Relaxed structures from a DFT study of AlMe2(OiPr) adsorbed on fluorinated monoclinic HfO2(-111), with 18.3 F per nm²

They can include metastable forms and reference structures, such as a clean host or a free molecule. Learned potentials proposed many of the starting structures, and made any amorphous part.

A slab (AlC5F48H13Hf36O49), relaxed in r2SCAN+rVV10 with the first 48 atoms held:
152
Lattice="11.8704 0 0 -4.9449 11.0328 0 0 0 35" pbc="T T F"
F 9.338 1.95 5.002
F 3.736 5.632 5
F -1.868 9.308 5
F 0.893 5.012 5.549
F 6.496 1.331 5.55
F 7.156 8.689 5.55
F 2.478 2.905 5.79
F 8.741 6.584 5.793
F 3.136 10.257 5.793
F -0.059 2.375 5.91
F 6.208 6.051 5.912
F 0.603 9.726 5.913
F 7.902 3.656 6.112
F 2.297 7.333 6.113
F -3.308 11.009 6.113
F 10.588 0.273 6.436
F 4.982 3.952 6.436
F -0.624 7.63 6.437
O 4.238 0.622 6.831
Hf 9.644 2.478 6.787
O -1.368 4.301 6.831
Hf 4.039 6.155 6.787
O 4.898 7.978 6.832
Hf -1.566 9.832 6.787
Hf 6.326 0.195 7.047
Hf 0.721 3.875 7.045
Hf 6.986 7.552 7.046
Hf 3.796 2.488 7.232
Hf -1.809 6.166 7.234
Hf 4.457 9.844 7.234
F 8.348 0.873 7.5
F 2.743 4.551 7.499
F -2.862 8.229 7.502
Hf 0.484 0.349 7.714
Hf 6.749 4.027 7.713
Hf 1.143 7.705 7.713
F 1.806 2.053 7.871
O 5.873 2.157 7.941
F 8.072 5.729 7.873
O 0.267 5.835 7.941
F 2.467 9.407 7.875
O 6.533 9.512 7.942
O -0.677 2.062 8.205
O 5.588 5.74 8.205
O -0.017 9.419 8.206
O 8.494 3.226 8.455
O 2.889 6.904 8.455
O -2.716 10.583 8.455
O 3.807 2.926 9.187
O -1.784 6.571 9.169
O 4.469 10.26 9.17
O 6.589 0.22 9.476
O 1.004 3.869 9.528
O 7.276 7.566 9.46
O 0.222 0.244 9.813
O 6.481 3.929 9.826
O 0.869 7.601 9.82
Hf 5.463 1.996 10.118
Hf -0.071 5.638 10.107
Hf 6.169 9.325 10.082
O 4.881 7.78 10.228
O 4.199 0.421 10.284
Hf -0.294 2.294 10.304
O -1.392 4.092 10.342
Hf 5.973 5.995 10.286
Hf 0.361 9.674 10.306
O 9.57 1.688 10.486
Hf 8.534 3.49 10.511
O 4.04 5.367 10.53
Hf 2.933 7.149 10.523
Hf -2.679 10.828 10.508
O -1.583 9.037 10.551
Hf 8.336 0.11 10.68
Hf -2.854 7.459 10.689
Hf 2.766 3.801 10.785
O 1.848 1.829 10.991
O 8.024 5.558 10.983
O 2.378 9.226 10.978
O 1.68 5.587 11.347
O 7.187 1.878 11.372
O -3.996 9.24 11.361
O -1.169 6.525 11.618
O 5.138 10.251 11.635
O 4.465 2.885 11.723
O -0.302 2.194 12.272
O 5.977 6.252 12.355
O 0.404 10.009 12.379
O 3.435 7.595 12.547
O 8.537 3.66 12.61
O -2.407 10.951 12.646
O -3.217 7.263 12.83
O 3.031 10.984 12.849
O 2.261 3.55 12.944
F 0.831 7.395 12.973
Hf 1.356 1.702 13.067
Hf 7.688 5.441 13.105
Hf 2.113 9.091 13.098
F -0.101 4.894 13.271
Hf 7.664 1.997 13.475
F 6.322 3.718 13.512
F -4.776 10.914 13.46
F 5.552 1.344 13.619
Hf -1.181 6.768 13.579
F 6.094 8.7 13.57
Hf -3.491 9.187 13.598
Hf 5.011 10.622 13.577
O 9.617 1.538 13.83
Hf 4.279 3.268 13.758
O 3.881 5.207 13.853
Hf 1.774 5.466 13.9
O -1.467 8.717 13.915
Hf 4.787 6.986 14.031
Hf -0.741 10.633 14.11
F 3.162 1.647 14.358
F 9.34 5.535 14.454
F 3.787 9.274 14.478
F 6.573 5.952 14.72
F 1.019 9.519 14.736
F 2.602 7.123 14.794
F 0.331 2.048 14.888
F -2.717 10.52 15.018
F 0.164 6.437 15.075
F 8.415 3.135 15.198
F 7.919 8.306 15.225
F 7.409 0.906 15.324
F 1.841 4.345 15.422
F 10.597 0.028 15.526
F 4.925 3.187 15.553
Hf 10.237 2.209 15.659
F 4.607 0.141 15.898
F 4.948 7.465 15.865
F -1.038 3.926 16.182
H 3.352 9.411 17.084
Al 7.411 0.821 17.152
H 0.071 1.147 17.183
O 9.214 1.495 17.259
H 1.622 9.477 17.368
H 6.511 3.172 17.648
C 2.57 9.966 17.611
H 5.239 1.976 17.818
C 6.299 2.159 18
C -0.389 1.497 18.119
H -0.353 2.588 18.183
H 5.119 10.911 18.217
C 10.074 0.965 18.33
H 2.733 9.804 18.681
H 0.275 1.107 18.891
H 6.453 2.154 19.084
C 9.504 1.377 19.667
H 9.454 2.465 19.742
H 8.503 0.972 19.812
H 10.142 0.997 20.466

A slab (AlC5F48H13Hf36O49), relaxed in r2SCAN+rVV10 with the first 48 atoms held:
152
Lattice="11.8704 0 0 -4.9449 11.0328 0 0 0 35" pbc="T T F"
F 9.338 1.95 5.002
F 3.736 5.632 5
F -1.868 9.308 5
F 0.893 5.012 5.549
F 6.496 1.331 5.55
F 7.156 8.689 5.55
F 2.478 2.905 5.79
F 8.741 6.584 5.793
F 3.136 10.257 5.793
F -0.059 2.375 5.91
F 6.208 6.051 5.912
F 0.603 9.726 5.913
F 7.902 3.656 6.112
F 2.297 7.333 6.113
F -3.308 11.009 6.113
F 10.588 0.273 6.436
F 4.982 3.952 6.436
F -0.624 7.63 6.437
O 4.238 0.622 6.831
Hf 9.644 2.478 6.787
O -1.368 4.301 6.831
Hf 4.039 6.155 6.787
O 4.898 7.978 6.832
Hf -1.566 9.832 6.787
Hf 6.326 0.195 7.047
Hf 0.721 3.875 7.045
Hf 6.986 7.552 7.046
Hf 3.796 2.488 7.232
Hf -1.809 6.166 7.234
Hf 4.457 9.844 7.234
F 8.348 0.873 7.5
F 2.743 4.551 7.499
F -2.862 8.229 7.502
Hf 0.484 0.349 7.714
Hf 6.749 4.027 7.713
Hf 1.143 7.705 7.713
F 1.806 2.053 7.871
O 5.873 2.157 7.941
F 8.072 5.729 7.873
O 0.267 5.835 7.941
F 2.467 9.407 7.875
O 6.533 9.512 7.942
O -0.677 2.062 8.205
O 5.588 5.74 8.205
O -0.017 9.419 8.206
O 8.494 3.226 8.455
O 2.889 6.904 8.455
O -2.716 10.583 8.455
O 3.808 2.899 9.203
O -1.79 6.576 9.177
O 4.482 10.281 9.164
O 6.602 0.225 9.519
O 1.022 3.881 9.532
O 7.261 7.573 9.491
O 0.215 0.261 9.823
O 6.476 3.937 9.82
O 0.87 7.583 9.815
Hf -0.107 5.648 10.118
Hf 6.141 9.345 10.124
Hf 5.483 2.001 10.167
O 4.848 7.777 10.22
O 4.213 0.416 10.295
Hf -0.263 2.33 10.322
O -1.399 4.107 10.27
Hf 5.972 6.006 10.285
Hf 0.372 9.671 10.264
O 9.653 1.705 10.531
Hf 8.538 3.486 10.499
O 4.027 5.353 10.547
Hf 2.937 7.136 10.473
O -1.591 9.04 10.489
Hf -2.683 10.827 10.497
Hf 8.385 0.137 10.704
Hf -2.84 7.485 10.713
Hf 2.809 3.739 10.81
O 2.421 9.183 10.936
O 1.784 1.819 11.043
O 8.018 5.548 10.966
O -3.979 9.266 11.349
O 7.278 1.951 11.363
O 1.651 5.555 11.399
O -1.143 6.55 11.673
O 5.047 10.165 11.669
O 4.452 2.841 11.75
O -0.145 2.727 12.343
O 6.02 6.397 12.323
O 0.346 9.788 12.312
O 8.821 3.767 12.62
O 3.224 7.34 12.589
O -2.342 10.986 12.595
O 2.953 10.959 12.762
O -3.232 7.334 12.853
F 0.046 0.08 12.986
O 2.408 3.566 13.004
F 6.387 3.815 13.049
Hf 7.72 5.51 13.037
Hf 2.123 9.107 13.004
Hf 1.473 1.706 13.155
F 0.811 7.381 13.222
F 5.597 1.135 13.294
O 9.72 1.602 13.499
F -0.071 5.051 13.502
Hf 2.07 5.6 13.505
F 6.133 8.723 13.491
Hf 7.656 1.934 13.591
Hf -3.655 9.355 13.603
Hf -1.229 7.01 13.689
Hf 4.952 10.714 13.705
O 4.091 5.207 13.759
Hf 4.53 3.303 13.939
Hf -1.374 3.392 14.034
O -1.641 8.917 13.963
Hf -0.701 10.673 13.966
Hf 4.855 7.064 14.057
F 3.35 1.653 14.299
F 3.817 9.072 14.328
F -2.446 5.484 14.363
F 1.104 9.698 14.649
F 0.291 2.203 14.705
F 6.595 5.887 14.675
F -3.252 10.979 14.785
F 2.742 6.933 14.911
F 8.123 0.568 15.034
F 6.173 2.557 14.984
F 8.544 3.207 14.967
F 1.686 4.605 15.246
F 7.965 8.345 15.201
F 5.973 10.568 15.309
F -0.365 6.834 15.386
F -1.032 3.915 15.827
F -0.709 10.876 15.845
F 5.115 7.451 15.886
O 4.093 3.659 15.984
H 6.859 4.081 16.621
Al 2.457 4.145 16.833
H 1.804 1.626 16.884
H 5.931 1.606 17.012
H 5.796 5.438 17.074
C 4.875 3.494 17.268
C 6.075 4.409 17.299
H 4.248 1.449 17.541
C 1.617 2.52 17.485
H 0.533 2.648 17.535
H 3.409 6.45 17.538
C 5.149 2.053 17.619
H 1.657 6.413 17.61
C 2.557 5.822 17.812
H 4.187 3.878 18.04
H 6.485 4.389 18.311
H 1.955 2.291 18.501
H 5.479 2.03 18.66
H 2.597 5.669 18.894

A slab (AlC5F48H13Hf36O49), relaxed in r2SCAN+rVV10 with the first 48 atoms held:
152
Lattice="11.8704 0 0 -4.9449 11.0328 0 0 0 35" pbc="T T F"
F 9.338 1.95 5.002
F 3.736 5.632 5
F -1.868 9.308 5
F 0.893 5.012 5.549
F 6.496 1.331 5.55
F 7.156 8.689 5.55
F 2.478 2.905 5.79
F 8.741 6.584 5.793
F 3.136 10.257 5.793
F -0.059 2.375 5.91
F 6.208 6.051 5.912
F 0.603 9.726 5.913
F 7.902 3.656 6.112
F 2.297 7.333 6.113
F -3.308 11.009 6.113
F 10.588 0.273 6.436
F 4.982 3.952 6.436
F -0.624 7.63 6.437
O 4.238 0.622 6.831
Hf 9.644 2.478 6.787
O -1.368 4.301 6.831
Hf 4.039 6.155 6.787
O 4.898 7.978 6.832
Hf -1.566 9.832 6.787
Hf 6.326 0.195 7.047
Hf 0.721 3.875 7.045
Hf 6.986 7.552 7.046
Hf 3.796 2.488 7.232
Hf -1.809 6.166 7.234
Hf 4.457 9.844 7.234
F 8.348 0.873 7.5
F 2.743 4.551 7.499
F -2.862 8.229 7.502
Hf 0.484 0.349 7.714
Hf 6.749 4.027 7.713
Hf 1.143 7.705 7.713
F 1.806 2.053 7.871
O 5.873 2.157 7.941
F 8.072 5.729 7.873
O 0.267 5.835 7.941
F 2.467 9.407 7.875
O 6.533 9.512 7.942
O -0.677 2.062 8.205
O 5.588 5.74 8.205
O -0.017 9.419 8.206
O 8.494 3.226 8.455
O 2.889 6.904 8.455
O -2.716 10.583 8.455
O 3.815 2.918 9.192
O -1.788 6.59 9.171
O 4.471 10.27 9.168
O 6.598 0.21 9.504
O 1.011 3.891 9.515
O 7.266 7.556 9.475
O 0.21 0.255 9.813
O 6.476 3.93 9.824
O 0.877 7.605 9.814
Hf -0.106 5.654 10.108
Hf 6.17 9.325 10.082
Hf 5.475 1.998 10.164
O 4.864 7.781 10.243
O 4.205 0.415 10.275
Hf -0.282 2.333 10.294
O -1.406 4.105 10.26
Hf 5.979 5.996 10.287
Hf 0.371 9.673 10.277
O 9.642 1.687 10.542
Hf 8.531 3.465 10.511
O 4.031 5.372 10.544
Hf 2.931 7.156 10.494
O -1.575 9.04 10.513
Hf -2.687 10.816 10.495
Hf 8.351 0.131 10.71
Hf -2.842 7.484 10.72
Hf 2.798 3.789 10.774
O 1.769 1.842 10.979
O 8.035 5.528 10.975
O 2.406 9.201 11.005
O -3.968 9.251 11.324
O 7.259 1.909 11.356
O 1.649 5.592 11.369
O 5.097 10.2 11.628
O 4.417 2.83 11.74
O -1.155 6.552 11.65
O -0.215 2.674 12.332
O 6.01 6.301 12.324
O 0.381 9.91 12.346
O 8.862 3.703 12.637
O 3.282 7.398 12.598
O -2.332 11.012 12.578
O 3.042 10.957 12.83
F 0.162 0.089 12.905
O 2.378 3.623 12.925
O -3.245 7.312 12.855
Hf 1.487 1.783 13.039
F 6.394 3.787 12.96
Hf 7.736 5.454 13.043
F 0.809 7.399 13.132
Hf 2.136 9.124 13.099
F 6.169 8.597 13.319
F 5.577 1.203 13.38
F -0.122 5.021 13.423
Hf 2.018 5.6 13.595
Hf 5.111 10.638 13.562
Hf 7.643 1.916 13.706
Hf -1.227 6.967 13.655
Hf -3.673 9.295 13.718
O 9.736 1.495 13.803
Hf 4.526 3.283 13.896
O 4.069 5.185 13.887
O -1.599 8.878 13.908
Hf -0.759 10.674 13.938
Hf 4.867 7.03 14.02
Hf -1.359 3.35 14.081
F 3.28 1.669 14.198
F -2.437 5.465 14.378
F 3.917 9.161 14.363
F 0.379 2.154 14.677
F 6.606 5.841 14.669
F 0.977 9.616 14.703
F 2.72 7.074 14.881
F -2.841 10.729 14.918
F 6.196 2.78 15.002
F 8.561 3.251 15.002
F 6.469 10.253 14.993
F 7.662 0.68 15.187
F 1.607 4.71 15.21
F 8.066 8.143 15.225
F -0.282 6.823 15.316
F 4.544 0.417 15.795
F 5.17 7.5 15.828
F -0.977 3.869 15.854
O 3.967 3.248 15.97
H 3.697 5.28 16.197
H 6.154 4.699 16.621
C 4.001 4.462 16.843
H 1.374 1.539 16.878
Al 3.967 1.677 17.05
C 5.388 4.733 17.391
H 2.05 0.049 17.521
C 2.158 1.137 17.523
H 1.982 4.094 17.539
H 5.393 5.738 17.815
H 6.417 1.804 17.852
C 2.963 4.34 17.939
H 5.654 4.025 18.173
C 5.457 1.518 18.291
H 2.897 5.303 18.448
H 1.928 1.472 18.54
H 5.539 0.458 18.56
H 3.251 3.602 18.694
H 5.343 2.066 19.229

A slab (F48Hf36O48), relaxed in r2SCAN+rVV10 with the first 48 atoms held:
132
Lattice="11.8704 0 0 -4.9449 11.0328 0 0 0 28" pbc="T T F"
F 9.338 1.95 5.002
F 3.736 5.632 5
F -1.868 9.308 5
F 6.496 1.331 5.55
F 0.893 5.012 5.549
F 7.156 8.689 5.55
F 2.478 2.905 5.79
F 8.741 6.584 5.793
F 3.136 10.257 5.793
F -0.059 2.375 5.91
F 6.208 6.051 5.912
F 0.603 9.726 5.913
F 7.902 3.656 6.112
F 2.297 7.333 6.113
F -3.308 11.009 6.113
F 10.588 0.273 6.436
F 4.982 3.952 6.436
F -0.624 7.63 6.437
O 4.238 0.622 6.831
Hf 9.644 2.478 6.787
O -1.368 4.301 6.831
Hf 4.039 6.155 6.787
O 4.898 7.978 6.832
Hf -1.566 9.832 6.787
Hf 6.326 0.195 7.047
Hf 0.721 3.875 7.045
Hf 6.986 7.552 7.046
Hf 3.796 2.488 7.232
Hf -1.809 6.166 7.234
Hf 4.457 9.844 7.234
F 8.348 0.873 7.5
F 2.743 4.551 7.499
F -2.862 8.229 7.502
Hf 0.484 0.349 7.714
Hf 6.749 4.027 7.713
Hf 1.143 7.705 7.713
F 1.806 2.053 7.871
O 5.873 2.157 7.941
F 8.072 5.729 7.873
O 0.267 5.835 7.941
F 2.467 9.407 7.875
O 6.533 9.512 7.942
O -0.677 2.062 8.205
O 5.588 5.74 8.205
O -0.017 9.419 8.206
O 8.494 3.226 8.455
O 2.889 6.904 8.455
O -2.716 10.583 8.455
O 3.807 2.92 9.198
O -1.782 6.578 9.166
O 4.468 10.262 9.166
O 6.588 0.223 9.477
O 1.014 3.867 9.537
O 7.274 7.566 9.452
O 0.224 0.252 9.816
O 6.482 3.926 9.827
O 0.868 7.597 9.822
Hf 5.466 1.996 10.128
Hf -0.069 5.639 10.108
Hf 6.171 9.319 10.068
O 4.882 7.776 10.232
O 4.198 0.423 10.286
Hf -0.29 2.301 10.299
O -1.394 4.096 10.315
Hf 5.973 5.991 10.287
Hf 0.355 9.675 10.31
O 9.577 1.688 10.489
Hf 8.539 3.494 10.505
O 4.039 5.36 10.532
Hf 2.932 7.144 10.525
Hf -2.683 10.836 10.519
O -1.588 9.044 10.56
Hf 8.33 0.109 10.673
Hf -2.856 7.464 10.683
Hf 2.773 3.791 10.806
O 1.855 1.827 11.024
O 8.023 5.566 10.977
O 2.374 9.223 10.974
O 7.2 1.872 11.38
O 1.681 5.58 11.362
O -4.01 9.248 11.358
O -1.176 6.528 11.61
O 5.128 10.236 11.614
O 4.492 2.872 11.752
O -0.266 2.289 12.266
O 5.969 6.225 12.358
O 0.392 10.018 12.381
O 3.418 7.578 12.547
O 8.542 3.677 12.592
O -2.45 10.963 12.655
O -3.22 7.278 12.823
O 3.009 10.959 12.849
O 2.281 3.546 12.965
F 0.816 7.397 12.968
Hf 1.331 1.729 13.098
Hf 7.693 5.454 13.104
Hf 2.091 9.084 13.098
F -0.113 4.909 13.264
Hf 7.738 1.996 13.468
F 6.093 8.691 13.543
Hf 4.975 10.575 13.532
O 9.699 1.5 13.643
F 6.369 3.709 13.59
Hf -1.185 6.795 13.57
Hf -3.5 9.209 13.596
F -4.815 10.955 13.552
F 5.662 1.333 13.754
Hf 4.318 3.272 13.798
O 3.884 5.2 13.882
Hf 1.769 5.466 13.884
O -1.479 8.737 13.924
Hf 4.777 6.985 14.043
Hf -0.746 10.644 14.146
F 3.189 1.644 14.346
F 9.349 5.583 14.47
F 3.773 9.226 14.466
F 6.584 5.981 14.717
F 1.03 9.551 14.744
F 2.58 7.11 14.796
F 0.063 2.172 14.965
F -2.74 10.547 15.014
F 8.639 3.296 15.134
F 0.142 6.435 15.073
F 7.894 8.336 15.219
F 8.05 1.038 15.407
F 1.761 4.335 15.401
F 4.898 3.198 15.609
F 5.481 10.99 15.613
Hf 10.024 1.936 15.68
F 4.548 0.101 15.934
F 4.934 7.446 15.872
F 10.224 2.397 17.495

The free adsorbate (AlC5H13O), relaxed in r2SCAN+rVV10:
20
AlC5H13O
Al -1.37 -0.027 -0.516
C -1.523 -1.964 -0.68
H -1.279 -2.468 0.26
H -0.827 -2.359 -1.426
H -2.525 -2.284 -0.972
C -2.775 1.244 -0.93
H -3.133 1.13 -1.957
H -2.445 2.277 -0.805
H -3.649 1.096 -0.288
C 1.513 0.201 1.916
C 1.311 0.003 0.423
C 2.453 0.595 -0.385
O 0.1 0.624 0.031
H 2.442 -0.264 2.251
H 0.686 -0.238 2.477
H 1.553 1.267 2.144
H 1.259 -1.079 0.217
H 2.287 0.443 -1.452
H 2.519 1.668 -0.198
H 3.405 0.134 -0.113
